Relaxed structures: R-3m YOF(0001) on R-3m NaInS2(10-11)

8 cells of YOF(0001) on 4 of NaInS2(10-11), with [1-210] along [1-210]; the film is strained by +1.5% and +0.6% in the plane and −0.9% along its normal. The learned potential PET-MAD placed the film on the substrate, for up to three pairs of terminations. DFT then relaxed up to 6 Å on each side of the interface, with the rest of the substrate held and the rest of the film rigid, and the same atoms of each slab alone.

The interface (48 F, 24 In, 24 Na, 48 O, 48 S and 48 Y atoms), relaxed in r2SCAN+rVV10:
240
Lattice="-7.6152 0 0 3.8076 -13.3142 0 0 0 51.2" pbc="T T F"
Na -1.945 -9.679 6.597
Na -3.849 -3.022 6.597
S -3.775 -7.7 6.994
S -5.679 -1.043 6.994
S -0.02 -7.823 7.054
S -1.924 -1.166 7.054
In -3.822 -13.216 8.125
In 0.026 -13.139 8.136
In -5.726 -6.559 8.125
In -1.878 -6.482 8.136
S -1.924 -11.369 8.766
S 1.923 -11.428 8.809
S 0.019 -4.771 8.809
S -3.828 -4.712 8.766
Na -3.848 -9.374 9.502
Na 0.037 -9.396 9.514
Na -5.751 -2.717 9.502
Na -1.867 -2.739 9.514
S -1.926 -7.428 10.501
S 1.923 -7.438 10.504
S -3.83 -0.771 10.501
S 0.019 -0.78 10.504
In -1.903 -12.404 11.275
In 1.902 -12.416 11.254
In -0.001 -5.759 11.254
In -3.807 -5.747 11.275
S -3.808 -10.81 12.099
S 0 -10.81 12.099
S -5.711 -4.153 12.099
S -1.904 -4.153 12.099
Na -1.904 -8.835 12.883
Na 1.904 -8.835 12.883
Na -3.808 -2.178 12.883
Na 0 -2.178 12.883
S -3.808 -6.859 13.667
S 0 -6.859 13.667
S -5.711 -0.202 13.667
S -1.904 -0.202 13.667
In -3.808 -11.891 14.509
In 0 -11.891 14.509
In -5.711 -5.234 14.509
In -1.904 -5.234 14.509
S -1.904 -10.266 15.352
S 1.904 -10.266 15.352
S -3.808 -3.609 15.352
S 0 -3.609 15.352
Na -3.808 -8.29 16.135
Na 0 -8.29 16.135
Na -5.711 -1.633 16.135
Na -1.904 -1.633 16.135
S -3.808 -12.972 16.919
S 0 -12.972 16.919
S -5.711 -6.315 16.919
S -1.904 -6.315 16.919
In -1.904 -11.347 17.762
In 1.904 -11.347 17.762
In -3.808 -4.69 17.762
In 0 -4.69 17.762
S -3.808 -9.722 18.604
S 0 -9.722 18.604
S -5.711 -3.064 18.604
S -1.904 -3.064 18.604
Na -1.904 -7.746 19.388
Na 1.904 -7.746 19.388
Na -3.808 -1.089 19.388
Na 0 -1.089 19.388
S -1.904 -12.428 20.171
S 1.904 -12.428 20.171
S -3.808 -5.77 20.171
S 0 -5.77 20.171
In -3.791 -10.828 21.032
In 0.016 -10.823 20.992
In -5.727 -4.176 21.016
In -1.923 -4.166 21.013
S -1.846 -9.16 21.791
S 1.936 -9.127 21.769
S -3.866 -2.472 21.779
S -0.035 -2.5 21.782
Na -3.767 -7.205 22.664
Na -1.909 -0.577 22.666
Na -5.811 -0.492 22.816
Na 0.072 -7.189 22.864
S -0.04 -11.879 23.445
S -1.826 -5.234 23.424
S -3.896 -11.845 23.505
S -5.633 -5.177 23.529
In 2.068 -10.017 24.144
In -0.131 -3.476 24.143
In -1.728 -10.116 24.157
In -4.085 -3.293 24.173
S -3.541 -8.802 25.167
S 0.24 -8.802 25.238
S -2.153 -2.226 25.203
S -6.043 -2.03 25.208
Na 1.067 -12.98 25.692
Na -2.865 -6.296 25.699
F 1.127 -11.206 27.033
F -1.275 -7.142 27.139
F -3.007 -4.553 27.053
F -4.378 -0.425 27.076
F -4.785 -7.203 27.259
F 0.854 -4.203 27.339
F -0.956 -0.556 27.267
F -2.784 -10.842 27.374
Y -2.876 -8.52 28.24
Y 0.965 -8.45 28.199
Y -6.713 -1.894 28.185
Y -0.892 -11.835 28.322
Y 2.947 -11.843 28.341
Y -4.845 -5.178 28.334
Y -1.034 -5.19 28.343
Y -2.857 -1.761 28.277
O -4.744 -2.905 28.744
O -2.745 -13.046 28.838
O -4.813 -9.599 28.769
O -0.878 -9.575 28.752
O -1.034 -2.949 28.776
O -2.938 -6.324 28.947
O 0.846 -6.346 28.862
O 1.018 -12.945 28.962
O -0.938 -11.8 30.54
O 2.933 -11.815 30.546
O -2.854 -8.556 30.503
O 0.962 -8.504 30.538
O -4.837 -5.143 30.539
O -6.694 -1.896 30.493
O -0.988 -5.155 30.556
O -2.876 -1.85 30.554
Y -2.817 -12.974 31.074
Y 0.981 -12.939 31.118
Y -4.759 -9.608 31.068
Y -0.937 -9.602 31.058
Y -2.9 -6.3 31.101
Y 0.906 -6.303 31.095
Y -0.978 -2.953 31.076
Y -4.785 -2.944 31.06
F -2.838 -10.722 32.133
F 0.971 -10.731 32.112
F -4.759 -7.39 32.107
F -0.98 -7.396 32.105
F -2.892 -4.077 32.113
F 0.923 -4.06 32.133
F -4.774 -0.736 32.104
F -0.941 -0.736 32.108
F -2.863 -12.932 33.476
F 0.944 -12.932 33.476
F -4.767 -9.604 33.476
F -0.96 -9.604 33.476
F -2.863 -6.275 33.476
F 0.944 -6.275 33.476
F -4.767 -2.947 33.476
F -0.959 -2.947 33.476
Y -2.863 -10.713 34.507
Y 0.944 -10.713 34.507
Y -4.767 -7.385 34.507
Y -0.96 -7.385 34.507
Y -2.864 -4.056 34.507
Y 0.944 -4.056 34.507
Y -4.767 -0.728 34.507
Y -0.96 -0.728 34.507
O -0.96 -11.826 35.048
O 2.848 -11.826 35.048
O -2.863 -8.497 35.048
O 0.944 -8.497 35.048
O -4.767 -5.169 35.048
O -0.96 -5.169 35.048
O -6.671 -1.84 35.048
O -2.864 -1.84 35.048
O -2.862 -10.713 36.765
O 0.945 -10.713 36.765
O -4.766 -7.384 36.765
O -0.958 -7.384 36.765
O -2.862 -4.056 36.765
O 0.945 -4.056 36.765
O -4.766 -0.727 36.765
O -0.958 -0.727 36.765
Y -0.959 -11.826 37.307
Y 2.849 -11.826 37.307
Y -2.862 -8.497 37.307
Y 0.945 -8.497 37.307
Y -4.766 -5.168 37.307
Y -0.959 -5.168 37.307
Y -6.67 -1.84 37.307
Y -2.862 -1.84 37.307
F -2.862 -12.935 38.338
F 0.945 -12.935 38.338
F -4.766 -9.607 38.338
F -0.959 -9.607 38.338
F -2.862 -6.278 38.338
F 0.945 -6.278 38.338
F -4.766 -2.95 38.338
F -0.958 -2.95 38.338
F -0.959 -11.823 39.698
F 2.848 -11.823 39.698
F -2.863 -8.494 39.698
F 0.944 -8.494 39.698
F -4.767 -5.166 39.698
F -0.959 -5.166 39.698
F -6.671 -1.837 39.698
F -2.863 -1.837 39.698
Y -2.864 -12.927 40.742
Y 0.944 -12.927 40.742
Y -4.768 -9.598 40.742
Y -0.96 -9.598 40.742
Y -2.864 -6.27 40.742
Y 0.943 -6.27 40.742
Y -4.768 -2.941 40.742
Y -0.96 -2.941 40.742
O -2.863 -10.712 41.29
O 0.945 -10.712 41.29
O -4.767 -7.383 41.29
O -0.959 -7.383 41.29
O -2.863 -4.055 41.29
O 0.945 -4.055 41.29
O -4.766 -0.726 41.29
O -0.959 -0.726 41.29
O -2.86 -12.92 42.973
O 0.947 -12.92 42.973
O -4.764 -9.591 42.973
O -0.956 -9.591 42.973
O -2.86 -6.263 42.973
O 0.947 -6.263 42.973
O -4.764 -2.934 42.973
O -0.956 -2.934 42.973
Y -2.861 -10.706 43.531
Y 0.946 -10.706 43.531
Y -4.765 -7.377 43.531
Y -0.957 -7.377 43.531
Y -2.861 -4.049 43.531
Y 0.947 -4.049 43.531
Y -4.765 -0.72 43.531
Y -0.957 -0.72 43.531
F -0.955 -11.808 44.57
F 2.852 -11.808 44.57
F -2.859 -8.48 44.57
F 0.949 -8.48 44.57
F -4.763 -5.151 44.57
F -0.955 -5.151 44.57
F -6.667 -1.823 44.57
F -2.859 -1.823 44.57

The strained slab of R-3m YOF(0001) alone (48 F, 48 O and 48 Y atoms), relaxed in r2SCAN+rVV10:
144
Lattice="-7.6152 0 0 3.8076 -13.3142 0 0 0 30.72" pbc="T T F"
F -2.863 -10.729 6.713
F 0.943 -10.729 6.713
F -4.768 -7.398 6.713
F -0.96 -7.401 6.713
F -2.864 -4.072 6.713
F 0.944 -4.072 6.712
F -4.768 -0.743 6.712
F -0.96 -0.743 6.713
Y -0.961 -11.828 7.754
Y 2.847 -11.828 7.753
Y -2.864 -8.499 7.754
Y 0.943 -8.499 7.754
Y -4.769 -5.172 7.753
Y -0.961 -5.17 7.754
Y -6.672 -1.842 7.754
Y -2.865 -1.842 7.754
O -2.864 -12.944 8.306
O 0.944 -12.944 8.306
O -4.768 -9.614 8.305
O -0.96 -9.615 8.306
O -2.864 -6.286 8.306
O 0.942 -6.287 8.306
O -4.768 -2.958 8.305
O -0.961 -2.958 8.306
O -0.961 -11.823 9.989
O 2.847 -11.823 9.988
O -2.865 -8.495 9.989
O 0.943 -8.495 9.989
O -4.769 -5.166 9.988
O -0.961 -5.166 9.989
O -6.672 -1.837 9.989
O -2.865 -1.838 9.988
Y -2.865 -12.938 10.538
Y 0.943 -12.937 10.538
Y -4.769 -9.609 10.538
Y -0.961 -9.609 10.539
Y -2.865 -6.28 10.539
Y 0.942 -6.28 10.539
Y -4.769 -2.952 10.538
Y -0.961 -2.952 10.539
F -2.865 -10.714 11.571
F 0.943 -10.714 11.571
F -4.769 -7.385 11.571
F -0.961 -7.386 11.571
F -2.866 -4.057 11.571
F 0.943 -4.057 11.571
F -4.769 -0.729 11.571
F -0.961 -0.729 11.571
F -2.865 -12.923 12.94
F 0.943 -12.923 12.94
F -4.768 -9.594 12.94
F -0.961 -9.594 12.94
F -2.865 -6.266 12.94
F 0.943 -6.266 12.94
F -4.768 -2.937 12.94
F -0.961 -2.937 12.94
Y -2.865 -10.704 13.972
Y 0.943 -10.704 13.972
Y -4.769 -7.375 13.972
Y -0.961 -7.375 13.972
Y -2.865 -4.047 13.972
Y 0.943 -4.047 13.972
Y -4.769 -0.718 13.972
Y -0.961 -0.718 13.972
O -0.961 -11.816 14.513
O 2.847 -11.816 14.513
O -2.865 -8.488 14.513
O 0.943 -8.488 14.513
O -4.769 -5.159 14.513
O -0.961 -5.159 14.513
O -6.672 -1.831 14.513
O -2.865 -1.831 14.513
O -2.863 -10.703 16.23
O 0.944 -10.703 16.23
O -4.767 -7.375 16.23
O -0.96 -7.375 16.23
O -2.864 -4.046 16.23
O 0.944 -4.046 16.23
O -4.767 -0.718 16.23
O -0.96 -0.718 16.23
Y -0.96 -11.816 16.772
Y 2.848 -11.816 16.772
Y -2.864 -8.488 16.772
Y 0.944 -8.488 16.772
Y -4.768 -5.159 16.772
Y -0.96 -5.159 16.772
Y -6.671 -1.83 16.772
Y -2.864 -1.83 16.772
F -2.864 -12.926 17.803
F 0.944 -12.926 17.803
F -4.767 -9.597 17.803
F -0.96 -9.597 17.803
F -2.864 -6.269 17.803
F 0.944 -6.269 17.803
F -4.767 -2.94 17.803
F -0.96 -2.94 17.803
F -0.961 -11.813 19.163
F 2.847 -11.813 19.163
F -2.865 -8.485 19.163
F 0.943 -8.485 19.163
F -4.768 -5.156 19.163
F -0.961 -5.156 19.163
F -6.672 -1.828 19.163
F -2.865 -1.828 19.163
Y -2.865 -12.917 20.206
Y 0.942 -12.917 20.206
Y -4.769 -9.589 20.206
Y -0.962 -9.589 20.206
Y -2.865 -6.26 20.206
Y 0.942 -6.26 20.206
Y -4.769 -2.932 20.206
Y -0.962 -2.932 20.206
O -2.864 -10.702 20.755
O 0.944 -10.702 20.755
O -4.768 -7.374 20.755
O -0.96 -7.374 20.755
O -2.864 -4.045 20.755
O 0.944 -4.045 20.755
O -4.768 -0.717 20.755
O -0.96 -0.717 20.755
O -2.861 -12.911 22.437
O 0.946 -12.911 22.437
O -4.765 -9.582 22.437
O -0.958 -9.582 22.437
O -2.861 -6.253 22.437
O 0.946 -6.253 22.437
O -4.765 -2.925 22.437
O -0.958 -2.925 22.437
Y -2.862 -10.696 22.995
Y 0.945 -10.696 22.995
Y -4.766 -7.368 22.995
Y -0.959 -7.368 22.995
Y -2.862 -4.039 22.995
Y 0.945 -4.039 22.995
Y -4.766 -0.711 22.995
Y -0.959 -0.711 22.995
F -0.957 -11.799 24.034
F 2.851 -11.799 24.034
F -2.86 -8.47 24.034
F 0.947 -8.47 24.034
F -4.764 -5.142 24.034
F -0.956 -5.142 24.034
F -6.668 -1.813 24.034
F -2.86 -1.813 24.034
